Relaxed surfaces of WCa5YO5NF6 (P1)

Miller indices refer to the conventional cell with roughly a = 6.5 Å, b = 6.4 Å, c = 6.5 Å, alpha = 98.5°, beta = 98.3°, gamma = 98.4°. A slab's termination, or an adsorbate's site, needn't be the most stable one. Unless it was free, the lattice is the bulk crystal's, which may come from another functional.

A (111) slab (20 Ca, 24 F, 4 N, 20 O, 4 W and 4 Y atoms), relaxed in r2SCAN+rVV10 with the first 32 atoms held:
76
Lattice="9.7031 0 0 4.7659 8.5022 0 0 0 26.9386" pbc="T T F"
F 5.514 0.902 11.131
F 2.827 3.145 11.232
F 6.098 4.408 11.172
Ca 3.244 1.02 11.832
Ca 7.122 2.328 11.78
Ca 4.064 5.105 11.843
Y 10.353 3.262 11.911
Ca 7.348 6.181 11.861
Ca 11.237 7.439 11.915
W 4.809 8.357 11.96
F 8.405 4.127 12.541
F 11.542 5.277 12.484
F 8.945 7.551 12.546
O 8.087 0.371 12.855
O 1.114 1.306 12.867
N 5.348 7.007 12.998
O 6.42 2.488 13.94
O 3.775 1.53 13.978
O 4.287 4.55 13.999
F 10.354 3.671 14.276
F 10.938 7.176 14.317
F 7.667 5.913 14.377
Ca 11.962 5.097 14.925
Ca 7.422 0.447 15.006
Ca 8.083 3.788 14.977
Ca 8.904 7.873 14.988
Ca 1.608 1.705 15.061
W 4.883 2.623 15.105
Y 5.489 6.03 15.056
F 6.679 8.045 15.629
F 9.019 1.817 15.691
F 13.244 6.895 15.686
O 11.267 5.352 7.739
O 8.483 4.482 7.753
O 9.158 7.518 7.794
F 7.701 0.349 8.049
F 5.449 6.657 8.023
F 1.215 1.617 8.058
Ca 7.092 8.064 8.622
Ca 8.896 2.341 8.71
W 9.666 5.554 8.723
Ca 12.917 6.714 8.676
Y 5.589 0.355 8.821
Ca 2.361 3.413 8.803
Ca 6.461 4.797 8.838
F 6.598 2.534 9.144
F 3.645 1.419 9.27
F 4.124 4.68 9.294
O 8.014 6.148 9.738
O 10.815 7.023 9.77
N 10.159 4.233 9.868
O 13.438 7.239 10.828
O 6.348 8.261 10.792
O 9.113 1.781 10.852
O 3.221 3.097 16.01
O 5.935 4.095 16.013
N 5.478 1.299 16.15
O 8.591 4.297 17.097
O 11.257 5.157 17.09
O 9.133 7.427 17.101
F 5.471 6.506 17.479
F 1.246 1.37 17.579
F 7.834 0.158 17.661
Ca 8.913 2.27 18.025
Ca 12.825 6.43 18.033
Ca 7.213 7.847 18.02
Y 5.584 0.296 18.208
Ca 2.513 3.204 18.178
Ca 6.448 4.493 18.201
W 9.7 5.363 18.358
F 6.739 2.315 18.797
F 4.168 4.571 18.806
F 3.653 1.153 18.886
O 8.02 5.943 19.062
O 10.84 6.818 19.075
N 10.145 3.914 19.26

A (010) slab (10 Ca, 12 F, 2 N, 10 O, 2 W and 2 Y atoms), relaxed in r2SCAN+rVV10 with the first 14 atoms held:
38
Lattice="6.4015 0 0 0.8786 6.4809 0 0 0 27.1419" pbc="T T F"
Y 1.924 2.596 11.246
F 3.976 3.809 11.593
Ca 4.401 5.944 12.188
O 6.704 6.426 12.297
Ca 5.415 2.265 12.902
F 3.263 1.629 12.986
F 1.134 3.185 13.238
F 5.241 4.435 13.904
F 3.027 5.949 14.13
Ca 0.89 5.377 14.203
O 6.014 1.285 14.868
Ca 1.942 1.598 14.964
F 2.252 3.731 15.596
Ca 4.334 4.872 15.918
F 6.408 3.376 7.698
F 3.919 4.925 7.915
Ca 1.805 4.408 8.102
O 0.588 0.11 8.631
Ca 2.848 0.436 8.824
F 3.059 2.632 9.181
Ca 5.292 3.739 9.55
O 5.428 6.147 10.009
N 1.23 4.567 10.361
W 0.884 6.324 10.431
O 6.255 2.078 10.762
O 1.916 0.415 10.9
O 3.626 0.733 16.216
N 6.747 5.655 16.578
W 5.511 0.917 16.697
O 5.331 3.198 16.981
O 0.97 1.53 17.122
Y 0.976 3.72 17.601
F 3.161 4.915 18.025
Ca 2.643 0.629 18.262
O 4.86 1.065 18.508
Ca 4.506 3.213 19.008
F 2.378 2.634 19.19
F 6.396 4.147 19.5

A (10-2) slab (20 Ca, 24 F, 4 N, 20 O, 4 W and 4 Y atoms), relaxed in r2SCAN+rVV10 with the first 34 atoms held:
76
Lattice="6.4194 0 0 2.9074 13.4582 0 0 0 26.4837" pbc="T T F"
F 3.202 1.96 10.963
F 6.255 3.674 10.995
F 6.212 11.478 11.093
O 2.611 9.65 11.181
O 6.496 8.115 11.349
Ca 2.014 0.041 11.513
Ca 8.381 11.743 11.634
Ca 4.837 9.625 11.741
Ca 5.379 5.919 11.831
W 1.87 7.568 11.82
Y 1.868 3.642 12.036
Ca 5.317 1.929 12.054
N 1.388 5.872 12.105
O 3.788 7.476 12.184
F 4.026 4.016 12.417
F 4.108 0.068 12.644
F 4.036 11.781 12.678
O 1.142 1.692 12.827
O 8.105 8.102 13.657
F 5.122 9.693 13.966
F 8.174 11.407 13.998
F 5.224 5.753 14.096
O 1.623 3.925 14.184
O 5.508 2.39 14.352
Ca 3.934 7.774 14.516
Ca 7.394 6.018 14.637
Ca 3.849 3.899 14.744
Ca 4.391 0.194 14.835
W 0.883 1.843 14.823
Y 3.788 11.375 15.039
N 0.4 0.147 15.109
Ca 7.236 9.662 15.057
O 2.8 1.75 15.187
F 5.945 11.748 15.421
F 4.03 3.71 7.94
O 7.19 5.748 7.909
F 4.03 7.79 7.95
O 0.506 1.648 8.122
F 7.235 9.479 8.146
Ca 2.855 5.724 8.5
Ca 2.766 1.902 8.634
Ca 6.217 3.956 8.562
O 4.539 0.495 8.654
Ca 6.273 7.477 8.823
Ca 6.415 11.732 8.776
N 8.909 11.726 8.829
W 6.316 0.057 9.018
Y 2.838 9.384 9.041
O 4.781 13.256 9.278
F 4.955 9.888 9.427
F 2.025 3.876 9.712
F 4.93 5.745 9.691
O 2.156 7.422 9.906
O 6.207 0.279 10.861
F 3.061 6.073 15.695
F 5.919 8.042 15.938
O 2.993 9.345 15.87
O 0.708 2.391 16.66
F 4.27 4.05 16.952
F 7.185 5.868 17.027
F 7.139 13.416 17.131
O 3.516 11.599 17.175
Ca 6.393 0.381 17.563
Ca 2.966 2.149 17.655
W 2.871 9.545 17.717
O 7.551 10.265 17.846
Y 2.945 5.683 17.914
Ca 5.691 11.726 17.885
Ca 6.342 3.935 18.069
Ca 6.322 7.976 18.119
N 2.367 7.918 18.255
O 4.592 9.597 18.451
F 1.976 0.29 18.582
F 5.141 2.059 18.635
O 2.066 4.017 18.689
F 5.037 6.103 18.664

A (1-10) slab (15 Ca, 18 F, 3 N, 15 O, 3 W and 3 Y atoms), relaxed in r2SCAN+rVV10 with the first 26 atoms held:
57
Lattice="6.4015 0 0 1.813 8.247 0 0 0 30.5069" pbc="T T F"
O 2.777 4.16 12.45
F 5.241 0.276 12.565
Ca 4.401 2.561 12.59
O 6.704 2.793 13.027
F 4.065 6.781 13.134
Ca 0.89 0.663 13.474
O 7.135 5.348 13.663
F 3.027 1.091 13.86
Ca 6.147 7.28 14.209
Y 2.802 5.318 14.352
F 4.142 3.368 14.753
Ca 6.293 3.846 15.181
N 2.107 7.31 15.223
F 4.854 5.845 15.498
O 0.491 1.716 15.719
Ca 2.821 1.847 16.019
F 2.013 4.191 16.097
O 4.497 0.333 16.234
W 6.361 0.1 16.638
O 1.842 0.138 17.365
F 6.12 4.5 17.48
Ca 5.279 6.785 17.505
O 7.583 7.017 17.942
F 3.13 2.758 18.049
Ca 1.769 4.888 18.389
O 6.2 1.326 18.578
F 6.471 3.927 7.611
F 2.997 2.381 8.12
Ca 1.871 4.385 8.624
O 6.315 0.754 8.868
Ca 5.233 2.806 8.988
F 3.949 4.762 9.073
Y 1.881 1.001 9.441
F 4.967 7.387 9.739
N 1.183 2.942 10.363
Ca 7.107 7.808 10.378
F 3.99 1.603 10.578
O 1.455 5.645 10.615
Ca 3.78 5.839 11.025
F 2.936 8.167 11.271
O 5.476 4.415 11.41
W 7.289 4.085 11.696
F 3.882 5.352 18.833
Ca 5.207 3.272 19.127
Y 1.849 1.265 19.27
F 5.031 7.652 19.691
Ca 7.197 8.055 19.991
N 1.188 3.248 20.113
O 1.351 5.976 20.617
F 4.135 1.825 20.702
F 1.035 0.084 20.977
Ca 3.642 6.152 20.97
O 5.412 4.718 21.1
W 7.339 4.31 21.509
O 2.668 4.513 22.299
Ca 4.467 3.234 22.459
O 6.625 3.349 22.91
